Relaxed structures from a DFT study of the ligand transfer O* + Hhfac → O-H* + hfac*, which hands hfac to a top Al atom (originally bonded to 3 O) on bare amorphous Al2O3

They can include metastable forms and reference structures, such as a clean host or a free molecule. Learned potentials proposed many of the starting structures, and made any amorphous part.

A slab (Al36C5F6H8O59), relaxed in r2SCAN+rVV10 with the first 52 atoms held:
114
Lattice="10.3634 0 0 -0.0736 10.699 0 0 0 30" pbc="T T F"
H 0.559 4.656 6
H 9.607 0.713 6.199
H 5.632 10.403 6.731
O 0.467 5.129 6.829
O 9.748 10.666 6.761
H 9.216 6.821 7.071
O 5.081 10.394 7.52
H 5.85 3.325 7.611
H 1.074 0.032 7.696
O 8.667 6.339 7.703
O 9.895 2.857 7.856
O 7.309 9.059 7.923
O 7.394 1.112 8.008
O 5.21 2.731 8.013
O 2.407 3.369 8.13
Al 9.449 4.684 8.081
Al 1.776 5.05 8.104
O 2.843 6.349 8.106
Al 8.641 10.293 8.097
O 1.708 0.529 8.281
Al 1.059 2.227 8.485
Al 5.694 1.061 8.626
O 7.882 4.029 8.639
O 9.609 8.793 8.656
Al 8.473 2.212 8.85
Al 5.698 9.097 8.78
Al 8.071 7.672 8.858
O 3.776 9.044 9.201
Al 3.864 3.176 9.336
O 0.419 4.942 9.326
O 9.387 0.712 9.424
Al 3.141 7.388 9.432
O 4.031 1.361 9.509
O 6.329 7.542 9.528
Al 2.936 10.63 9.5
O 5.972 10.427 9.972
Al 6.879 4.149 10.114
O 0.801 2.328 10.245
O 5.134 4.168 10.174
Al 10.305 8.272 10.16
O 1.593 7.613 10.329
O 9.011 7.104 10.36
O 7.605 2.534 10.503
O 2.728 4.054 10.619
Al 0.226 0.58 10.739
O 4.096 6.629 10.674
Al 0.954 4.024 10.781
O 1.936 10.629 10.955
O 7.274 5.504 11.122
Al 5.875 6.843 11.183
O 9.971 9.604 11.252
Al 4.009 4.947 11.604
Al 5.869 10.112 11.681
Al 8.939 6.033 11.768
Al 8.098 1.829 11.989
O 10.151 4.646 11.97
Al 1.853 7.176 12.057
O 9.772 1.353 12.179
O 6.266 8.4 12.166
O 7.258 0.36 12.439
O 0.123 7.322 12.493
O 2.465 5.617 12.627
O 5.217 5.934 12.64
O 4.391 10.547 12.579
O 4.527 3.481 12.739
Al 2.499 10.359 12.696
Al 10.105 8.988 12.914
O 2.564 8.507 12.959
O 2.282 1.452 13.295
O 7.551 2.762 13.44
O 8.525 5.797 13.493
Al 0.488 1.314 13.625
O 0.773 10.26 13.556
O 8.553 9.028 13.744
Al 9.941 4.701 13.842
Al 6.906 8.364 13.842
Al 3.451 2.599 13.855
Al 5.893 3.261 13.877
O 0.032 2.969 14.109
Al 7.878 10.629 14.059
Al 4.874 0.034 14.357
Al 2.4 5.37 14.39
Al 5.144 6.058 14.359
O 4.974 1.804 14.547
O 6.358 9.93 14.611
Al 8.782 2.672 14.807
O 0.728 5.604 14.827
Al 2.718 8.349 14.79
O 9.014 0.964 14.909
O 2.918 3.833 14.914
O 6.085 4.652 14.935
O 3.547 6.664 14.905
O 6.452 7.09 14.859
O 3.527 9.845 15.039
Al 7.754 5.748 15.151
O 8.707 4.228 15.483
O 1.228 8.127 15.599
Al 0.098 6.905 15.93
O 8.785 6.827 16.068
F 2.206 1.396 16.418
O 0.65 3.408 17.035
H 0.193 4.279 16.984
C 2.574 2.158 17.447
F 3.897 2.282 17.45
C 1.882 3.518 17.411
O 0.696 6.064 17.526
F 3.616 7.456 17.791
C 2.515 4.639 17.912
C 1.864 5.869 17.961
H 3.536 4.55 18.249
F 2.206 1.533 18.578
C 2.612 7.064 18.587
F 1.798 8.087 18.793
F 3.147 6.694 19.764

A slab (Al36C5F6H8O59), relaxed in r2SCAN+rVV10 with the first 52 atoms held:
114
Lattice="10.3634 0 0 -0.0736 10.699 0 0 0 30" pbc="T T F"
H 0.559 4.656 6
H 9.607 0.713 6.199
H 5.632 10.403 6.731
O 0.467 5.129 6.829
O 9.748 10.666 6.761
H 9.216 6.821 7.071
O 5.081 10.394 7.52
H 5.85 3.325 7.611
H 1.074 0.032 7.696
O 8.667 6.339 7.703
O 9.895 2.857 7.856
O 7.309 9.059 7.923
O 7.394 1.112 8.008
O 5.21 2.731 8.013
O 2.407 3.369 8.13
Al 9.449 4.684 8.081
Al 1.776 5.05 8.104
O 2.843 6.349 8.106
Al 8.641 10.293 8.097
O 1.708 0.529 8.281
Al 1.059 2.227 8.485
Al 5.694 1.061 8.626
O 7.882 4.029 8.639
O 9.609 8.793 8.656
Al 8.473 2.212 8.85
Al 5.698 9.097 8.78
Al 8.071 7.672 8.858
O 3.776 9.044 9.201
Al 3.864 3.176 9.336
O 0.419 4.942 9.326
O 9.387 0.712 9.424
Al 3.141 7.388 9.432
O 4.031 1.361 9.509
O 6.329 7.542 9.528
Al 2.936 10.63 9.5
O 5.972 10.427 9.972
Al 6.879 4.149 10.114
O 0.801 2.328 10.245
O 5.134 4.168 10.174
Al 10.305 8.272 10.16
O 1.593 7.613 10.329
O 9.011 7.104 10.36
O 7.605 2.534 10.503
O 2.728 4.054 10.619
Al 0.226 0.58 10.739
O 4.096 6.629 10.674
Al 0.954 4.024 10.781
O 1.936 10.629 10.955
O 7.274 5.504 11.122
Al 5.875 6.843 11.183
O 9.971 9.604 11.252
Al 4.009 4.947 11.604
Al 5.861 10.111 11.68
Al 8.943 6.036 11.769
Al 8.098 1.822 11.986
O 10.139 4.636 11.965
Al 1.855 7.175 12.05
O 9.769 1.343 12.178
O 6.252 8.4 12.169
O 7.254 0.353 12.429
O 0.126 7.313 12.467
O 2.482 5.612 12.618
O 5.227 5.931 12.637
O 4.386 10.563 12.582
Al 2.488 10.34 12.707
O 4.481 3.516 12.8
Al 10.103 8.966 12.912
O 2.574 8.49 12.966
O 2.254 1.435 13.321
O 7.535 2.733 13.45
O 8.51 5.82 13.486
O 0.773 10.231 13.557
Al 0.443 1.276 13.66
O 8.55 9.021 13.729
Al 3.451 2.541 13.837
Al 9.909 4.69 13.846
Al 6.913 8.361 13.837
Al 5.895 3.266 13.899
Al 7.884 10.621 14.041
O 0.038 2.96 14.102
Al 4.875 0.025 14.365
Al 2.382 5.45 14.369
Al 5.178 6.072 14.357
O 4.954 1.805 14.558
O 6.362 9.934 14.608
O 0.722 5.607 14.748
Al 8.797 2.66 14.812
Al 2.711 8.349 14.812
O 9.06 0.947 14.857
O 2.832 3.816 14.917
O 6.06 4.652 14.948
O 3.577 6.657 14.899
O 6.478 7.098 14.875
O 3.505 9.859 15.024
Al 7.791 5.774 15.175
O 8.694 4.226 15.427
O 1.246 8.056 15.614
H 2.282 3.546 15.728
Al 0.173 6.792 16.028
O 8.842 6.799 16.103
O 1.499 2.892 16.841
O 0.852 5.756 17.38
F 10.289 0.74 17.599
C 0.931 2.84 17.942
C 0.304 5.199 18.378
F 1.912 0.75 18.472
C 0.741 1.391 18.45
C 0.385 3.868 18.737
F 9.91 7.378 18.937
F 8.508 5.745 19.21
C 9.799 6.096 19.284
F 0.201 1.31 19.673
H 10.269 3.578 19.66
F 10.177 5.978 20.568

A slab (Al36C5F6H8O59), relaxed in r2SCAN+rVV10 with the first 52 atoms held:
114
Lattice="10.3634 0 0 -0.0736 10.699 0 0 0 30" pbc="T T F"
H 0.559 4.656 6
H 9.607 0.713 6.199
H 5.632 10.403 6.731
O 0.467 5.129 6.829
O 9.748 10.666 6.761
H 9.216 6.821 7.071
O 5.081 10.394 7.52
H 5.85 3.325 7.611
H 1.074 0.032 7.696
O 8.667 6.339 7.703
O 9.895 2.857 7.856
O 7.309 9.059 7.923
O 7.394 1.112 8.008
O 5.21 2.731 8.013
O 2.407 3.369 8.13
Al 9.449 4.684 8.081
Al 1.776 5.05 8.104
O 2.843 6.349 8.106
Al 8.641 10.293 8.097
O 1.708 0.529 8.281
Al 1.059 2.227 8.485
Al 5.694 1.061 8.626
O 7.882 4.029 8.639
O 9.609 8.793 8.656
Al 8.473 2.212 8.85
Al 5.698 9.097 8.78
Al 8.071 7.672 8.858
O 3.776 9.044 9.201
Al 3.864 3.176 9.336
O 0.419 4.942 9.326
O 9.387 0.712 9.424
Al 3.141 7.388 9.432
O 4.031 1.361 9.509
O 6.329 7.542 9.528
Al 2.936 10.63 9.5
O 5.972 10.427 9.972
Al 6.879 4.149 10.114
O 0.801 2.328 10.245
O 5.134 4.168 10.174
Al 10.305 8.272 10.16
O 1.593 7.613 10.329
O 9.011 7.104 10.36
O 7.605 2.534 10.503
O 2.728 4.054 10.619
Al 0.226 0.58 10.739
O 4.096 6.629 10.674
Al 0.954 4.024 10.781
O 1.936 10.629 10.955
O 7.274 5.504 11.122
Al 5.875 6.843 11.183
O 9.971 9.604 11.252
Al 4.009 4.947 11.604
Al 5.853 10.135 11.681
Al 8.919 6.041 11.78
O 10.162 4.674 11.898
Al 8.095 1.856 12.008
Al 1.828 7.17 12.056
O 9.774 1.395 12.184
O 6.25 8.414 12.164
O 7.25 0.381 12.439
O 0.069 7.277 12.496
O 2.437 5.617 12.65
O 5.209 5.945 12.637
O 4.374 10.566 12.577
O 4.531 3.47 12.705
Al 2.467 10.39 12.706
O 2.51 8.524 12.931
Al 10.122 8.973 12.948
O 2.223 1.503 13.28
O 7.532 2.775 13.487
O 0.754 10.29 13.547
O 8.565 5.573 13.557
Al 0.432 1.334 13.69
Al 10.147 4.754 13.677
O 8.539 9.028 13.739
Al 3.435 2.607 13.827
Al 6.881 8.403 13.838
Al 5.857 3.265 13.883
Al 7.883 10.641 14.046
O 10.301 3.062 14.144
Al 4.846 0.048 14.362
Al 2.439 5.396 14.44
Al 5.134 6.097 14.353
O 4.952 1.81 14.535
O 6.347 9.959 14.613
O 9.064 0.982 14.844
O 6.494 7.09 14.826
Al 2.637 8.378 14.77
Al 8.74 2.689 14.851
O 2.97 3.856 14.88
O 6.057 4.679 14.903
O 0.761 5.561 14.856
O 3.551 6.728 14.902
O 3.459 9.875 14.994
Al 7.703 5.698 15.168
O 1.067 8.123 15.395
O 8.293 4.001 15.908
Al 0.142 6.818 16.028
F 1.432 1.333 16.12
O 8.823 6.61 16.109
H 8.981 4.15 16.59
O 0.165 3.474 17.086
C 1.928 1.939 17.235
F 3.258 1.878 17.159
C 1.358 3.375 17.362
O 0.869 6.295 17.588
F 3.235 7.67 17.787
C 2.244 4.369 17.865
C 1.934 5.701 17.97
H 3.232 4.054 18.165
F 1.534 1.204 18.279
C 2.948 6.65 18.621
F 4.104 6.052 18.935
F 2.435 7.177 19.738
